Relaxed surfaces of Ca2Zn8Cu3Al6 (R-3m)

Miller indices refer to the conventional cell with roughly a = 8.9 Å, c = 13.0 Å. A slab's termination, or an adsorbate's site, needn't be the most stable one. Unless it was free, the lattice is the bulk crystal's, which may come from another functional.

A (0001) slab (18 Al, 6 Ca, 9 Cu and 24 Zn atoms), relaxed in PBEsol with the first 19 atoms held:
57
Lattice="8.9179 0 0 -4.459 7.7232 0 0 0 26.7293" pbc="T T F"
Zn 0 5.149 11.81
Al 2.284 1.319 12.449
Al 6.634 1.319 12.449
Al 4.459 5.085 12.449
Cu 4.459 0 12.648
Cu -2.229 3.862 12.648
Cu 2.229 3.862 12.648
Al 0 2.638 12.846
Al -2.175 6.404 12.846
Al 2.175 6.404 12.846
Zn 4.459 2.574 13.485
Ca 0 0 14.676
Zn 3.164 0.332 14.798
Zn 5.754 0.332 14.798
Zn 1.87 2.574 14.798
Zn 7.048 2.574 14.798
Zn 3.164 4.817 14.798
Zn 5.754 4.817 14.798
Ca 0 5.149 14.919
Zn 0 0 7.757
Al -2.204 3.876 8.143
Al 2.204 3.876 8.143
Al 0 7.694 8.143
Al 2.159 1.246 8.397
Al 6.759 1.246 8.397
Cu 0 2.536 8.366
Zn 0 5.149 8.358
Al 4.459 5.23 8.397
Cu -2.262 6.455 8.366
Cu 2.262 6.455 8.366
Ca 4.459 2.574 10.314
Zn -1.312 2.891 10.488
Zn 1.312 2.891 10.488
Zn -2.611 5.141 10.488
Zn 2.611 5.141 10.488
Zn -1.299 7.414 10.488
Zn 1.299 7.414 10.488
Ca 0 0 10.684
Zn 4.459 2.574 16.147
Al 0 2.525 16.78
Al -2.272 6.461 16.78
Al 2.272 6.461 16.78
Cu 2.21 1.276 16.903
Cu 6.708 1.276 16.903
Cu 4.459 5.171 16.903
Al 4.459 0.083 17.238
Al 2.302 3.82 17.238
Al 6.616 3.82 17.238
Zn 0 0 17.837
Ca 0 5.149 19.052
Zn 2.53 0.007 19.185
Zn 6.388 0.007 19.185
Zn 1.271 2.187 19.185
Zn 7.647 2.187 19.185
Zn 3.2 5.529 19.185
Zn 5.718 5.529 19.185
Ca 4.459 2.574 19.291

A (10-11) slab (24 Al, 8 Ca, 12 Cu and 32 Zn atoms), relaxed in PBEsol:
76
Lattice="6.7083 0 0 1.561 13.3254 0 0 0 28.2728" pbc="T T F"
Cu 1.117 6.962 7.895
Al 5.146 1.435 8.476
Al 2.051 4.849 8.482
Ca 5.505 4.872 8.525
Al 5.852 8.157 8.471
Ca 6.238 11.543 8.527
Al 2.817 11.626 8.46
Zn 1.637 9.215 8.717
Zn 2.574 0.525 8.781
Zn 0.82 2.421 8.84
Zn 3.364 7.214 8.787
Al 3.289 2.906 9.78
Al 4.08 9.619 9.802
Zn 8.224 13.286 10.13
Zn 7.406 6.586 10.306
Cu 4.171 0.742 10.84
Zn 5.795 2.65 10.806
Zn 3.297 5.46 10.79
Cu 4.926 7.416 10.828
Zn 6.602 9.303 10.779
Cu 1.999 10.717 10.806
Zn 4.088 12.122 10.797
Cu 1.232 4.033 10.854
Zn 1.68 1.482 11.441
Zn 2.461 8.173 11.433
Al 6.592 11.829 11.748
Al 5.785 5.151 11.774
Zn 5.771 0.902 12.763
Zn 1.571 5.617 12.779
Zn 6.538 7.578 12.772
Zn 2.356 12.282 12.756
Ca 3.638 3.233 13.095
Al 7.082 3.224 13.097
Al 4.029 6.673 13.091
Al 1.164 9.9 13.082
Ca 4.426 9.91 13.106
Al 4.817 13.317 13.089
Cu 1.175 1.037 14.127
Cu 1.947 7.709 14.146
Al 5.802 2.073 15.182
Al 2.748 5.522 15.176
Ca 6.192 5.513 15.178
Al 6.574 8.754 15.183
Al 3.519 12.171 15.19
Ca 6.965 12.161 15.167
Zn 3.292 1.168 15.501
Zn 1.551 3.129 15.494
Zn 4.06 7.844 15.51
Zn 2.327 9.789 15.517
Al 4.045 3.594 16.499
Al 4.8 10.242 16.525
Zn 0.661 0.573 16.84
Zn 1.443 7.264 16.832
Cu 4.905 1.33 17.445
Cu 1.89 4.713 17.419
Cu 5.659 8.004 17.433
Zn 6.534 3.286 17.483
Zn 4.036 6.096 17.467
Zn 7.303 9.949 17.476
Cu 2.684 11.354 17.467
Zn 4.79 12.768 17.494
Zn 2.424 2.16 17.967
Zn 3.167 8.785 18.143
Al 6.541 5.84 18.492
Al 7.312 12.452 18.47
Zn 2.302 6.325 19.433
Zn 6.467 1.532 19.486
Zn 7.256 8.221 19.492
Zn 3.046 12.856 19.556
Ca 4.325 3.874 19.747
Ca 5.153 10.528 19.746
Al 3.978 0.589 19.802
Al 1.071 3.897 19.791
Al 4.684 7.311 19.797
Al 1.866 10.446 19.813
Cu 2.006 1.784 20.378

A (11-20) slab (18 Al, 6 Ca, 9 Cu and 24 Zn atoms), relaxed in PBEsol with the first 19 atoms held:
57
Lattice="6.7083 0 0 1.561 9.9013 0 0 0 27.1023" pbc="T T F"
Zn 2.502 3.513 11.969
Zn 5.768 6.388 11.969
Zn 0 0 12.544
Al 5.02 3.953 12.849
Al 3.25 5.948 12.849
Cu 0.39 2.475 12.904
Cu 1.171 7.426 12.904
Al 2.469 0.998 12.959
Al 5.8 8.904 12.959
Zn 0.781 4.951 13.264
Zn 4.987 1.437 13.839
Zn 3.282 8.464 13.839
Cu 3.354 0 15.133
Zn 0.841 1.007 15.133
Ca 2.834 3.394 15.133
Al 6.286 3.412 15.133
Al 1.983 6.489 15.133
Ca 5.435 6.508 15.133
Zn 7.428 8.894 15.133
Zn 4.841 1.565 7.801
Zn 3.428 8.337 7.801
Al 2.371 0.952 8.241
Al 5.899 8.949 8.241
Zn 0.781 4.951 8.284
Al 5.097 4.017 8.436
Al 3.172 5.885 8.436
Zn 0 0 8.635
Cu 7.02 2.484 8.567
Cu 1.25 7.417 8.567
Zn 2.604 3.41 9.185
Zn 5.666 6.492 9.185
Cu 4.135 4.951 10.63
Al 1.213 1.526 10.657
Ca 4.632 1.553 10.748
Zn 6.623 3.939 10.74
Zn 1.646 5.962 10.74
Ca 3.638 8.348 10.748
Al 7.056 8.375 10.657
Zn 4.974 1.423 16.447
Zn 3.296 8.478 16.447
Zn 0.781 4.951 16.965
Cu 0.414 2.46 17.292
Cu 7.855 7.441 17.292
Al 2.453 1.013 17.381
Al 4.972 3.909 17.417
Al 3.298 5.992 17.417
Al 5.816 8.889 17.381
Zn 0 0 17.835
Zn 2.411 3.545 18.49
Zn 5.858 6.356 18.49
Zn 6.611 3.957 19.491
Cu 4.135 4.951 19.487
Zn 1.658 5.945 19.491
Ca 4.632 1.55 19.631
Ca 3.638 8.351 19.631
Al 1.149 1.591 19.716
Al 7.121 8.31 19.716

A (01-12) slab (18 Al, 6 Ca, 9 Cu and 24 Zn atoms), relaxed in PBEsol with the first 19 atoms held:
57
Lattice="6.7083 0 0 0 8.9179 0 0 0 28.8742" pbc="T T F"
Al 3.459 2.284 12.461
Zn 5.086 4.459 12.47
Al 3.459 6.634 12.461
Zn 0.94 3.164 12.9
Zn 0.94 5.754 12.9
Ca 1.273 0 13.02
Al 4.725 0 13.001
Cu 5.537 2.229 13.938
Cu 5.537 6.688 13.938
Ca 3.093 4.459 14.857
Al 6.35 4.459 14.875
Zn 3.426 1.295 14.976
Zn 3.426 7.623 14.976
Zn 5.989 0 15.406
Al 0.908 2.175 15.416
Al 0.908 6.743 15.416
Cu 1.793 0 16.414
Zn 5.147 2.589 16.414
Zn 5.147 6.329 16.414
Al 4.15 2.042 7.567
Al 4.15 6.876 7.567
Zn 5.91 0 7.7
Zn 1.715 1.289 7.905
Zn 1.715 7.629 7.905
Ca 2.02 4.459 8.004
Al 5.297 4.459 7.954
Cu 6.284 2.255 8.887
Cu 6.284 6.663 8.887
Al 0.48 0 9.943
Ca 3.876 0 9.992
Zn 4.206 3.169 10.04
Zn 4.206 5.749 10.04
Al 1.681 2.334 10.401
Zn 0.012 4.459 10.373
Al 1.681 6.584 10.401
Zn 5.945 1.853 11.451
Cu 2.564 4.459 11.496
Zn 5.945 7.065 11.451
Zn 4.332 0 17.485
Al 2.665 2.161 17.469
Al 2.665 6.757 17.469
Zn 0.166 1.295 17.883
Zn 0.166 7.623 17.883
Ca 0.471 4.459 17.957
Al 3.907 4.459 18.005
Cu 4.772 2.228 18.819
Cu 4.772 6.69 18.819
Ca 2.393 0 19.873
Al 5.66 0 20.003
Zn 2.685 3.143 20.119
Zn 2.685 5.775 20.119
Al 0.207 2.257 20.388
Zn 5.095 4.459 20.437
Al 0.207 6.661 20.388
Cu 0.801 4.459 20.929
Zn 4.496 1.94 21.317
Zn 4.496 6.978 21.317
